Relaxed surfaces of Y2Sn2O5S2 (I4/mmm)

Miller indices refer to the conventional cell with roughly a = 3.9 Å, c = 22.3 Å. A slab's termination, or an adsorbate's site, needn't be the most stable one. Unless it was free, the lattice is the bulk crystal's, which may come from another functional.

A (001) slab (5 O, 2 S, 2 Sn and 2 Y atoms), relaxed in r2SCAN+rVV10:
11
Lattice="3.8595 0 0 0 3.8595 0 0 0 25.145" pbc="T T F"
S 0 0 7.618
Y 1.93 1.93 8.539
O 1.93 0 10.032
O 0 1.93 10.032
Sn 0 0 10.654
O 0 0 12.573
Sn 0 0 14.492
O 1.93 0 15.113
O 0 1.93 15.113
Y 1.93 1.93 16.606
S 0 0 17.527
